Relaxed structures from a DFT study of one added water molecule (whole or as two hydroxyls) in amorphous In-Ga-Zn oxide (In:Ga:Zn = 1:3:2)

They can include metastable forms and reference structures, such as a clean host or a free molecule. Learned potentials proposed many of the starting structures, and made any amorphous part.

A periodic cell (Ga36H2In12O97Zn24), relaxed in r2SCAN:
171
Lattice="12.8947 0 0 0 12.8947 0 0 0 12.8947" pbc="T T T"
O 11.519 0.258 0.119
O 9.679 2.964 0.118
O 9.287 10.861 0.122
Ga 10.7 4.497 0.186
O 11.163 8.475 0.27
O 6.649 10.09 0.275
O 6.274 6.943 0.543
O 3.198 7.422 0.527
Zn 3.337 3.221 0.627
O 6.334 12.735 0.588
O 7.191 2.865 0.899
Ga 0.683 4.952 0.895
In 5.04 8.554 0.905
O 12.201 3.736 0.975
O 0.886 9.728 1.247
O 4.113 10.437 1.178
Zn 2.289 11.221 1.217
Ga 7.69 11.518 1.271
Ga 6.057 1.434 1.382
In 6.739 5.05 1.393
O 10.246 5.774 1.439
O 0.256 6.64 1.516
Ga 10.027 9.723 1.51
Ga 11.432 7.176 1.647
O 2.23 4.422 1.678
Zn 1.814 7.937 1.713
Ga 10.703 12.643 1.723
O 8.891 0.192 1.751
O 4.351 2.049 1.823
O 0.871 1.532 1.889
Zn 8.854 2.147 1.875
O 11.28 10.943 2.12
O 8.431 10.128 2.451
Zn 2.509 1.215 2.823
O 5.165 4.648 2.751
In 12.217 2.546 2.882
O 10.857 8.427 2.854
Zn 4.627 11.42 2.879
O 2.88 12.245 2.869
O 4.815 7.881 2.975
Ga 9.726 5.055 3.112
O 7.943 5.389 3.066
O 11.277 0.622 3.243
O 6.442 1.716 3.223
O 10 3.194 3.189
In 12.699 9.821 3.249
O 6.491 11.73 3.23
Ga 4.864 2.914 3.513
Ga 2.034 4.283 3.487
Ga 4.566 6.175 3.608
O 1.444 8.512 3.553
O 0.211 4.306 3.7
O 2.962 2.78 4.005
O 2.784 5.869 4.047
Ga 7.663 10.455 4.106
O 10.89 5.941 4.218
O 0.696 11.489 4.19
Ga 6.965 0.409 4.405
Ga 12.487 0.034 4.533
Zn 4.558 8.892 4.594
O 0.249 1.702 4.677
O 4.098 10.754 4.77
Zn 7.268 5.701 4.865
Ga 1.871 7.322 4.861
In 10.456 7.862 4.99
Ga 2.417 11.539 4.965
O 8.334 12.016 4.988
Zn 9.482 2.964 5.241
Ga 12.32 5.027 5.247
O 5.45 6.182 5.249
O 8.991 9.479 5.216
O 11.672 9.62 5.18
O 5.297 3.154 5.305
O 6.427 9.492 5.369
O 8.041 1.668 5.58
O 0.454 6.585 5.72
O 8.409 7.045 5.711
O 3.361 7.906 5.825
In 10.086 11.1 5.833
O 5.815 0.128 5.917
O 2.563 0.264 5.854
H 4.501 3.101 5.876
O 8.287 4.408 5.901
O 10.942 3.965 6.09
O 11.78 12.232 6.121
In 1.509 2.146 6.225
Zn 5.473 11.042 6.296
Zn 6.911 3.146 6.388
Ga 7.747 8.59 6.369
Zn 12.887 10.314 6.501
O 1.859 10.449 6.537
O 0.545 4.056 6.587
Ga 4.376 6.623 6.707
Zn 9.464 5.651 6.872
O 10.857 7.075 6.918
In 7.818 0.184 7.078
O 3.366 2.55 7.137
In 4.082 0.549 7.213
Zn 1.191 5.711 7.414
O 3.161 5.457 7.45
Ga 11.819 3.156 7.56
O 0.025 1.628 7.696
O 9.448 11.821 7.715
Zn 11.24 0.191 7.833
O 6.802 11.387 7.812
O 10.314 1.916 7.943
O 4.202 11.279 7.943
O 6.288 3.672 8.111
O 5.542 7 8.089
O 8.245 8.914 8.117
Ga 2.739 10.136 8.129
O 12.311 9.536 8.232
Ga 11.889 7.698 8.287
Ga 3.255 3.905 8.389
Zn 6.78 5.455 8.623
O 7.677 1.33 8.804
O 8.666 5.991 8.752
O 0.471 6.751 8.835
O 3.179 8.514 8.846
Ga 8.204 10.692 8.895
O 5.149 0.684 8.992
O 11.665 4.302 8.995
Ga 6.12 2.25 9.319
O 1.737 3.579 9.378
Ga 8.939 7.758 9.416
Ga 5.463 11.72 9.389
Zn 0.332 1.073 9.54
Ga 9.29 1.871 9.453
O 12.002 12.356 9.475
Ga 4.564 7.465 9.646
O 1.704 10.703 9.634
Ga 12.74 10.671 9.631
O 2.182 0.559 9.735
O 10.728 7.514 9.734
O 4.326 3.289 9.793
Zn 10.066 5.004 9.815
Zn 1.727 7.702 9.986
O 9.4 10.34 10.244
O 6.776 10.728 10.243
O 9.086 3.431 10.408
O 6.003 5.798 10.444
Zn 2.781 2.226 10.49
In 0.184 4.276 10.532
O 3.239 6.457 10.472
H 5.8 9.196 10.765
Ga 2.52 11.99 10.786
O 9.678 0.74 10.853
O 4.301 11.598 10.918
O 6.447 2.832 11.115
Ga 5.227 4.259 11.084
O 8.182 7.912 11.084
O 5.374 8.364 11.069
O 12.631 2.19 11.153
In 10.451 11.777 11.338
Zn 11.634 7.274 11.403
O 12.162 10.564 11.39
O 11.268 5.324 11.54
O 0.508 8.078 11.469
Zn 7.982 9.851 11.677
Ga 6.983 6.724 11.755
Zn 10.867 1.806 11.928
Ga 8.041 3.346 11.982
O 1.338 5.181 12.078
Ga 3.03 6.032 12.238
O 2.492 2.069 12.318
O 1.712 12.075 12.448
O 7.849 5.133 12.461
O 4.328 4.68 12.597
Ga 12.833 9.404 12.605
Zn 5.226 11.341 12.568
In 0.743 1.048 12.792

A periodic cell (Ga36H2In12O97Zn24), relaxed in HSE06:
171
Lattice="12.8947 0 0 0 12.8947 0 0 0 12.8947" pbc="T T T"
O 11.534 0.251 0.133
O 9.684 2.979 0.117
O 9.299 10.861 0.13
Ga 10.707 4.502 0.194
O 11.155 8.49 0.278
O 6.659 10.086 0.273
O 6.264 6.951 0.537
O 3.2 7.42 0.527
Zn 3.344 3.223 0.629
O 6.356 12.731 0.6
O 7.205 2.866 0.904
Ga 0.682 4.955 0.887
In 5.036 8.547 0.931
O 12.201 3.746 0.986
O 0.871 9.73 1.242
O 4.125 10.426 1.181
Zn 2.295 11.213 1.218
Ga 7.714 11.517 1.25
Ga 6.08 1.433 1.385
In 6.757 5.071 1.396
O 10.253 5.777 1.442
O 0.241 6.638 1.501
Ga 10.031 9.731 1.526
Ga 11.425 7.186 1.638
O 8.912 0.193 1.749
O 2.219 4.423 1.673
Zn 1.791 7.936 1.692
Ga 10.717 12.643 1.73
O 4.381 2.056 1.805
O 0.875 1.542 1.88
Zn 8.87 2.151 1.871
O 11.28 10.944 2.146
O 8.429 10.142 2.451
O 5.189 4.658 2.742
Zn 2.502 1.211 2.833
In 12.237 2.543 2.882
O 10.857 8.426 2.854
Zn 4.619 11.419 2.891
O 2.878 12.246 2.863
O 4.824 7.876 2.984
Ga 9.737 5.06 3.113
O 7.96 5.41 3.052
O 11.301 0.633 3.238
O 6.449 1.711 3.227
O 10.008 3.203 3.195
In 12.703 9.823 3.256
O 6.478 11.738 3.264
Ga 4.876 2.919 3.491
Ga 2.036 4.276 3.478
O 1.42 8.495 3.545
Ga 4.566 6.17 3.604
O 0.216 4.287 3.714
O 2.985 2.787 3.972
O 2.785 5.863 4.027
Ga 7.663 10.473 4.105
O 10.886 5.942 4.232
O 0.703 11.48 4.205
Ga 6.96 0.41 4.418
Ga 12.496 0.03 4.529
Zn 4.567 8.882 4.612
O 0.291 1.682 4.667
Zn 7.276 5.725 4.849
Ga 1.867 7.307 4.842
O 4.087 10.744 4.778
In 10.46 7.87 4.984
Ga 2.416 11.532 4.996
O 8.34 12.023 4.99
Zn 9.473 2.974 5.239
O 5.445 6.17 5.243
O 8.998 9.489 5.208
O 11.668 9.627 5.172
O 5.291 3.146 5.292
Ga 12.318 5.014 5.251
O 6.438 9.5 5.373
O 8.039 1.662 5.599
O 0.463 6.56 5.704
O 8.415 7.062 5.701
H 4.492 3.095 5.85
O 3.356 7.878 5.811
In 10.079 11.107 5.829
O 5.816 0.132 5.929
O 2.566 0.256 5.878
O 8.278 4.418 5.88
O 10.935 3.971 6.109
O 11.762 12.239 6.104
In 1.488 2.125 6.255
Zn 5.475 11.048 6.297
Zn 6.905 3.155 6.376
Ga 7.764 8.605 6.362
Zn 12.878 10.325 6.499
O 0.531 4.039 6.599
O 1.853 10.451 6.552
Ga 4.365 6.597 6.697
Zn 9.466 5.661 6.854
O 10.853 7.104 6.908
In 7.82 0.184 7.087
O 3.348 2.541 7.132
In 4.097 0.561 7.205
O 3.152 5.438 7.446
Zn 1.183 5.71 7.409
Ga 11.813 3.161 7.577
O 0.011 1.629 7.705
O 9.44 11.815 7.7
Zn 11.23 0.19 7.829
O 6.804 11.397 7.813
O 4.2 11.288 7.945
O 10.317 1.919 7.973
O 6.317 3.652 8.119
O 5.518 6.973 8.084
O 8.241 8.907 8.117
Ga 2.736 10.154 8.14
O 12.304 9.562 8.232
Ga 11.878 7.727 8.277
Ga 3.242 3.89 8.387
Zn 6.778 5.445 8.631
O 8.677 5.977 8.745
O 7.682 1.303 8.824
O 0.468 6.796 8.796
O 3.179 8.535 8.846
Ga 8.186 10.683 8.892
O 5.152 0.685 8.982
O 11.68 4.295 9.021
Ga 6.132 2.24 9.325
O 1.737 3.578 9.392
Ga 8.935 7.738 9.406
Ga 5.452 11.722 9.388
Zn 0.327 1.061 9.547
Ga 9.287 1.855 9.474
O 12 12.358 9.466
Ga 4.55 7.474 9.628
O 1.701 10.714 9.643
Ga 12.739 10.684 9.633
O 10.724 7.544 9.723
O 2.174 0.56 9.76
O 4.329 3.288 9.78
Zn 10.065 4.977 9.825
Zn 1.718 7.707 9.977
O 6.744 10.693 10.22
O 9.369 10.376 10.253
O 9.075 3.416 10.42
O 6.004 5.782 10.444
Zn 2.792 2.223 10.497
O 3.232 6.481 10.474
In 0.187 4.236 10.556
H 5.821 9.181 10.724
Ga 2.523 11.992 10.797
O 9.693 0.73 10.868
O 4.304 11.618 10.927
O 5.404 8.349 11.029
O 6.443 2.829 11.118
Ga 5.224 4.251 11.076
O 8.183 7.897 11.072
O 12.633 2.18 11.173
In 10.443 11.772 11.348
Zn 11.638 7.267 11.383
O 12.153 10.575 11.388
O 11.268 5.322 11.547
O 0.494 8.093 11.466
Ga 6.957 6.737 11.743
Zn 7.974 9.839 11.668
Zn 10.868 1.792 11.956
Ga 8.033 3.354 11.992
O 1.327 5.189 12.071
Ga 3.025 6.037 12.23
O 2.479 2.082 12.321
O 7.822 5.137 12.462
O 1.719 12.084 12.456
O 4.307 4.681 12.57
Ga 12.814 9.409 12.603
Zn 5.238 11.336 12.575
In 0.756 1.045 12.798

A periodic cell (Ga36In12O96Zn24), relaxed in r2SCAN:
168
Lattice="12.8947 0 0 0 12.8947 0 0 0 12.8947" pbc="T T T"
O 11.601 0.179 0.146
O 6.774 10.225 0.111
O 9.487 10.687 0.13
O 9.615 2.905 0.22
Ga 10.632 4.443 0.234
O 11.215 8.364 0.303
O 3.125 7.312 0.529
O 6.284 12.757 0.602
O 6.359 6.966 0.681
In 4.947 8.459 0.665
O 7.061 2.927 0.826
Zn 3.412 3.161 0.751
Ga 0.666 4.869 0.927
O 12.161 3.681 0.992
O 4.166 10.373 0.998
Zn 2.325 11.143 1.137
O 0.915 9.664 1.242
Ga 7.673 11.499 1.289
Ga 6.113 1.438 1.446
In 6.717 5.036 1.401
O 10.237 5.715 1.506
O 8.958 0.056 1.596
O 0.276 6.545 1.605
Ga 10.079 9.636 1.581
O 2.209 4.343 1.729
Ga 11.454 7.087 1.694
Ga 10.749 12.553 1.726
Zn 1.817 7.851 1.77
O 0.85 1.506 1.947
O 4.46 2.042 2.049
Zn 8.777 2.03 1.998
O 11.3 10.88 2.244
O 8.422 9.984 2.393
O 2.955 12.272 2.604
Zn 4.649 11.436 2.737
O 5.135 4.664 2.848
Zn 2.47 1.165 2.92
In 12.167 2.517 2.901
O 4.713 7.869 2.936
O 10.909 8.358 2.893
O 7.091 1.582 3.042
O 7.912 5.361 3.079
O 6.513 11.614 3.134
Ga 9.68 4.997 3.168
O 11.265 0.561 3.255
O 10.012 3.146 3.254
In 12.777 9.797 3.266
Ga 1.933 4.303 3.533
Ga 4.688 3.025 3.64
Ga 4.509 6.205 3.647
O 1.484 8.493 3.593
O 0.121 4.289 3.745
Ga 7.668 10.358 4.038
O 2.847 2.808 4.077
O 2.724 5.867 4.082
O 0.786 11.504 4.177
O 10.823 5.893 4.294
Ga 7.22 0.361 4.37
Ga 12.518 0.004 4.515
Zn 4.435 8.892 4.503
O 0.178 1.697 4.738
O 4.032 10.752 4.654
O 8.496 11.922 4.736
Zn 7.206 5.706 4.849
Ga 1.84 7.304 4.925
In 10.471 7.832 5.018
Ga 2.411 11.508 5.116
O 5.432 2.464 5.173
O 9.002 9.414 5.218
O 11.716 9.595 5.178
Zn 9.493 2.897 5.261
Ga 12.252 5.001 5.305
O 5.373 6.104 5.309
O 6.426 9.499 5.391
In 10.149 11.094 5.638
O 2.691 0.34 5.685
O 8.156 1.546 5.682
O 0.396 6.581 5.746
O 8.258 4.36 5.793
O 8.353 6.986 5.76
O 3.34 7.934 5.861
O 6.086 12.746 5.879
O 11.833 12.186 6.122
Zn 6.877 3.146 6.242
O 10.853 3.971 6.194
Zn 5.325 10.962 6.179
In 1.437 2.127 6.283
Ga 7.738 8.557 6.361
In 4.433 1.147 6.496
O 0.449 4.045 6.639
Zn 12.862 10.292 6.559
O 1.842 10.446 6.606
Zn 9.447 5.571 6.846
Ga 4.351 6.667 6.788
O 10.806 7.077 6.958
In 7.786 0.186 7.235
O 3.195 2.665 7.152
Zn 1.135 5.692 7.435
O 3.097 5.532 7.511
Ga 11.76 3.132 7.627
O 9.431 11.731 7.552
Zn 11.304 0.176 7.813
O 12.88 1.606 7.763
O 4.283 11.058 7.815
O 10.292 1.836 8.017
O 6.259 3.685 7.977
O 8.266 8.887 8.121
O 5.533 7.041 8.155
Ga 2.787 10.037 8.156
Ga 11.853 7.683 8.322
O 12.327 9.512 8.273
Ga 3.185 3.961 8.427
O 5.106 0.861 8.505
O 6.884 11.489 8.474
Zn 6.719 5.444 8.59
O 8.649 5.903 8.731
Ga 8.486 10.647 8.756
O 7.656 1.359 8.909
O 0.41 6.709 8.862
O 3.187 8.451 8.955
O 11.6 4.263 9.06
Ga 5.22 12.003 9.102
Ga 6.069 2.325 9.233
Ga 8.891 7.637 9.402
O 1.696 3.603 9.455
O 11.999 12.294 9.475
Zn 0.299 1.05 9.619
Ga 9.296 1.822 9.553
O 1.777 10.717 9.629
Ga 12.813 10.647 9.656
O 2.151 0.61 9.84
O 4.305 3.299 9.773
Ga 4.601 7.436 9.82
O 10.685 7.573 9.765
Zn 9.997 4.946 9.88
Zn 1.724 7.581 10.002
O 5.996 5.724 10.414
O 9.172 10.487 10.373
O 9.102 3.37 10.511
O 3.216 6.33 10.472
Zn 2.751 2.287 10.559
In 0.112 4.238 10.589
O 4.446 11.737 10.763
Ga 2.576 12.012 10.765
O 9.737 0.684 10.919
O 6.423 2.804 11.05
Ga 5.214 4.223 11.107
O 8.194 7.83 11.08
O 12.628 2.152 11.239
O 5.389 8.132 11.344
Zn 11.584 7.225 11.428
O 12.181 10.462 11.382
In 10.523 11.744 11.431
O 0.5 7.972 11.472
O 11.206 5.285 11.588
Ga 6.827 6.786 11.77
Zn 8.176 9.632 11.848
Ga 7.971 3.343 12.022
Zn 10.856 1.771 12.058
O 1.299 5.095 12.115
Ga 2.986 5.933 12.237
O 2.593 2.019 12.408
O 7.791 5.145 12.433
O 1.753 12.031 12.4
Zn 5.273 11.378 12.502
O 4.328 4.629 12.64
Ga 12.856 9.297 12.611
In 0.814 1.014 12.84

A periodic cell (Ga36H2In12O97Zn24), relaxed in r2SCAN:
171
Lattice="12.8947 0 0 0 12.8947 0 0 0 12.8947" pbc="T T T"
O 11.585 0.158 0.082
O 9.433 10.635 0.105
Ga 10.459 4.44 0.228
O 6.682 10.089 0.174
O 11.231 8.352 0.306
O 9.594 2.787 0.403
O 6.343 6.875 0.486
O 3.263 7.39 0.638
O 6.263 12.739 0.642
Zn 3.482 3.223 0.734
O 6.805 2.936 0.782
Ga 0.642 4.887 0.845
O 12.115 3.724 0.925
In 5.122 8.489 0.98
O 4.119 10.337 1.114
O 0.907 9.68 1.225
Zn 2.286 11.152 1.17
In 6.7 4.962 1.406
Ga 7.64 11.381 1.384
Ga 10.089 9.585 1.54
Ga 6.085 1.412 1.572
O 10.242 5.703 1.569
O 0.31 6.561 1.579
O 8.926 12.848 1.55
O 2.175 4.337 1.667
Ga 11.474 7.06 1.709
Zn 1.812 7.906 1.744
Ga 10.731 12.518 1.653
O 0.845 1.509 1.928
Zn 8.907 1.893 2.129
O 4.395 1.982 2.137
O 11.305 10.857 2.138
O 8.448 9.834 2.393
In 12.143 2.567 2.833
O 5.05 4.643 2.774
Zn 4.612 11.373 2.818
O 2.877 12.204 2.776
Zn 2.474 1.186 2.882
O 10.959 8.351 2.904
O 4.96 7.845 3.02
O 6.484 11.369 3.002
O 11.204 0.605 3.145
O 7.183 1.507 3.071
O 7.871 5.358 3.078
Ga 9.648 4.984 3.224
In 12.714 9.806 3.265
O 10.016 3.146 3.361
Ga 1.883 4.379 3.461
Ga 4.504 6.181 3.627
O 1.483 8.575 3.572
Ga 4.612 3.059 3.681
O 0.081 4.348 3.705
O 2.691 5.954 3.956
Ga 7.676 10.314 4.03
O 2.771 2.898 4.096
O 0.662 11.551 4.133
O 10.775 5.937 4.328
Ga 12.403 0.052 4.457
O 8.543 11.931 4.524
Ga 7.343 0.456 4.552
Zn 4.563 8.877 4.586
O 0.057 1.746 4.706
O 4.028 10.714 4.671
Zn 7.211 5.697 4.877
Ga 1.833 7.366 4.877
Ga 2.398 11.593 4.865
In 10.451 7.887 5.039
O 5.47 2.458 5.128
O 11.633 9.675 5.176
Ga 12.238 5.058 5.281
O 5.336 5.955 5.272
O 8.95 9.435 5.276
Zn 9.523 2.868 5.426
O 6.4 9.485 5.437
O 2.712 0.404 5.519
O 0.395 6.643 5.709
In 10.024 11.172 5.726
O 8.292 4.363 5.794
O 8.318 6.981 5.816
O 3.372 7.891 5.79
O 6.087 12.663 5.821
O 8.142 1.537 5.875
In 1.457 2.18 6.127
O 11.746 12.252 6.084
O 10.882 4.053 6.238
Zn 5.258 10.958 6.223
Zn 6.855 3.201 6.273
In 4.425 1.15 6.446
Ga 7.696 8.546 6.42
Zn 12.851 10.399 6.471
O 1.831 10.586 6.478
O 0.491 4.109 6.585
Ga 4.339 6.594 6.723
Zn 9.483 5.587 6.863
O 10.803 7.136 6.977
O 3.171 2.669 7.094
Zn 1.141 5.77 7.4
O 3.082 5.543 7.525
In 7.372 0.24 7.553
Ga 11.885 3.216 7.618
O 9.21 11.834 7.551
O 0.107 1.67 7.717
Zn 11.428 0.278 7.765
O 6.213 3.958 7.911
O 4.355 10.855 7.908
O 10.444 1.928 7.969
O 5.56 7.11 7.993
Ga 2.697 10.054 8.014
O 5.46 1.101 8.201
O 8.292 8.888 8.15
O 12.421 9.553 8.205
Ga 11.897 7.742 8.305
Ga 3.14 3.934 8.373
Zn 6.775 5.63 8.591
O 3.028 8.396 8.698
O 8.728 5.927 8.821
Ga 8.505 10.658 8.783
O 6.863 11.449 8.813
O 7.804 1.704 8.909
O 0.413 6.717 8.868
Ga 6.133 2.56 9.148
O 11.637 4.31 9.073
Ga 8.993 7.695 9.428
O 12.103 12.333 9.389
Ga 9.479 1.884 9.495
O 1.7 3.616 9.479
Ga 5.311 10.747 9.511
Zn 0.396 1.103 9.575
Ga 4.625 7.705 9.567
O 1.836 10.748 9.589
Ga 12.879 10.688 9.597
O 4.301 3.42 9.743
O 10.774 7.708 9.78
O 2.224 0.665 9.887
Zn 10.01 4.893 9.941
Zn 1.74 7.613 9.975
O 5.548 9.105 10.264
O 9.229 10.401 10.38
O 6.062 6.06 10.464
Zn 2.822 2.349 10.599
In 0.121 4.259 10.614
O 3.41 6.651 10.578
O 9.405 3.239 10.747
O 9.871 0.582 10.773
O 6.533 3.303 10.842
Ga 2.626 12.034 10.761
O 4.434 11.665 10.887
Ga 5.166 4.51 10.985
O 8.313 7.809 11.145
O 12.649 2.164 11.229
O 12.253 10.456 11.329
H 8.5 0.681 11.437
Zn 11.634 7.211 11.422
In 10.573 11.66 11.442
O 0.557 7.955 11.497
O 11.189 5.306 11.629
O 7.659 1.113 11.78
Ga 7.272 6.497 11.823
Zn 8.117 9.633 11.834
Zn 10.844 1.797 12.027
Ga 7.941 3.065 12.068
O 1.356 5.202 12.069
Ga 3.032 6.074 12.279
H 7.164 0.545 12.435
O 2.63 2.056 12.439
O 1.798 12.066 12.421
O 4.32 4.711 12.586
O 8.114 4.994 12.56
Ga 12.871 9.294 12.593
Zn 5.181 11.332 12.62
In 0.831 1.041 12.807

A periodic cell (Ga36H2In12O97Zn24), relaxed in HSE06:
171
Lattice="12.8947 0 0 0 12.8947 0 0 0 12.8947" pbc="T T T"
O 11.589 0.142 0.096
O 9.448 10.622 0.113
Ga 10.501 4.432 0.241
O 6.689 10.093 0.184
O 11.227 8.358 0.309
O 9.617 2.8 0.393
O 6.329 6.879 0.491
O 3.259 7.39 0.625
O 6.27 12.745 0.647
Zn 3.479 3.227 0.727
O 6.846 2.94 0.815
Ga 0.654 4.895 0.844
O 12.139 3.724 0.939
In 5.107 8.479 0.99
O 4.124 10.327 1.11
O 0.894 9.686 1.214
Zn 2.289 11.148 1.168
In 6.726 4.972 1.413
Ga 7.633 11.379 1.396
Ga 6.099 1.416 1.575
O 10.258 5.698 1.567
O 0.301 6.56 1.569
Ga 10.093 9.589 1.558
O 8.933 12.836 1.561
O 2.174 4.335 1.669
Ga 11.472 7.068 1.701
Zn 1.794 7.911 1.72
Ga 10.734 12.513 1.663
O 0.849 1.511 1.918
Zn 8.903 1.898 2.116
O 4.414 1.993 2.126
O 11.305 10.856 2.161
O 8.452 9.836 2.4
In 12.16 2.561 2.835
O 5.073 4.653 2.772
Zn 4.605 11.354 2.822
O 2.877 12.205 2.78
Zn 2.474 1.186 2.886
O 10.964 8.349 2.903
O 4.949 7.844 3.022
O 6.482 11.354 3.001
O 11.222 0.611 3.14
O 7.19 1.491 3.077
O 7.892 5.382 3.066
Ga 9.661 4.988 3.223
In 12.716 9.808 3.271
O 10.027 3.153 3.353
Ga 1.885 4.369 3.46
Ga 4.502 6.179 3.624
O 1.461 8.56 3.559
Ga 4.622 3.067 3.666
O 0.087 4.33 3.715
O 2.694 5.943 3.944
Ga 7.677 10.318 4.031
O 2.789 2.898 4.079
O 0.666 11.545 4.14
O 10.775 5.939 4.336
Ga 12.408 0.046 4.452
O 8.54 11.927 4.534
Ga 7.354 0.459 4.563
Zn 4.576 8.868 4.604
O 0.092 1.727 4.692
O 4.021 10.704 4.674
Zn 7.218 5.718 4.861
Ga 1.831 7.353 4.854
Ga 2.401 11.6 4.873
In 10.463 7.893 5.033
O 5.468 2.48 5.124
O 11.631 9.681 5.169
Ga 12.239 5.05 5.281
O 5.336 5.959 5.266
O 8.962 9.435 5.267
Zn 9.519 2.883 5.412
O 6.414 9.493 5.442
O 2.72 0.405 5.534
O 0.403 6.625 5.69
In 10.016 11.17 5.727
O 8.29 4.372 5.768
O 8.313 6.993 5.818
O 3.366 7.867 5.772
O 6.085 12.676 5.816
O 8.145 1.537 5.885
In 1.444 2.173 6.142
O 11.722 12.26 6.066
O 10.88 4.059 6.249
Zn 5.256 10.97 6.218
Zn 6.867 3.202 6.273
In 4.427 1.179 6.429
Ga 7.717 8.562 6.417
Zn 12.842 10.408 6.472
O 1.821 10.601 6.481
O 0.481 4.102 6.59
Ga 4.326 6.575 6.714
Zn 9.476 5.601 6.85
O 10.8 7.161 6.966
O 3.155 2.669 7.089
Zn 1.133 5.778 7.391
In 7.361 0.231 7.548
O 3.072 5.526 7.518
O 9.189 11.815 7.538
Ga 11.879 3.226 7.631
O 0.098 1.68 7.715
Zn 11.429 0.295 7.751
O 6.277 3.937 7.936
O 4.345 10.861 7.904
O 10.444 1.938 7.998
O 5.524 7.084 8.001
Ga 2.685 10.079 8.016
O 5.464 1.115 8.171
O 8.291 8.89 8.154
O 12.399 9.576 8.208
Ga 11.879 7.768 8.301
Ga 3.125 3.925 8.375
Zn 6.767 5.632 8.607
O 3.002 8.416 8.679
O 8.733 5.928 8.819
O 0.402 6.753 8.836
Ga 8.492 10.659 8.787
O 6.849 11.439 8.793
O 7.797 1.633 8.949
O 11.659 4.306 9.096
Ga 6.15 2.54 9.154
Ga 8.982 7.688 9.429
O 12.115 12.348 9.364
Ga 9.469 1.864 9.513
O 1.704 3.608 9.495
Ga 4.585 7.726 9.537
Ga 5.3 10.751 9.501
Zn 0.407 1.093 9.568
Ga 12.867 10.706 9.595
O 1.824 10.757 9.593
O 4.306 3.42 9.724
O 10.76 7.718 9.778
O 2.232 0.658 9.891
Zn 10.018 4.88 9.941
Zn 1.719 7.624 9.964
O 5.524 9.105 10.235
O 9.205 10.432 10.389
O 6.062 6.025 10.474
Zn 2.844 2.335 10.595
In 0.13 4.223 10.635
O 3.393 6.685 10.572
O 9.379 3.24 10.734
O 9.886 0.576 10.793
Ga 2.627 12.03 10.764
O 6.504 3.243 10.871
O 4.432 11.656 10.888
Ga 5.172 4.482 10.983
O 8.288 7.806 11.137
O 12.66 2.151 11.248
O 12.241 10.475 11.326
Zn 11.634 7.204 11.411
H 8.523 0.682 11.469
O 0.539 7.975 11.49
In 10.556 11.653 11.466
O 11.202 5.295 11.638
O 7.697 1.115 11.826
Ga 7.247 6.501 11.825
Zn 8.125 9.627 11.846
Zn 10.856 1.774 12.044
Ga 7.945 3.075 12.073
O 1.35 5.209 12.065
Ga 3.033 6.082 12.259
O 2.629 2.056 12.435
O 1.805 12.076 12.423
H 7.182 0.545 12.456
O 4.297 4.708 12.558
O 8.078 4.998 12.558
Ga 12.851 9.305 12.586
Zn 5.194 11.331 12.623
In 0.846 1.039 12.81
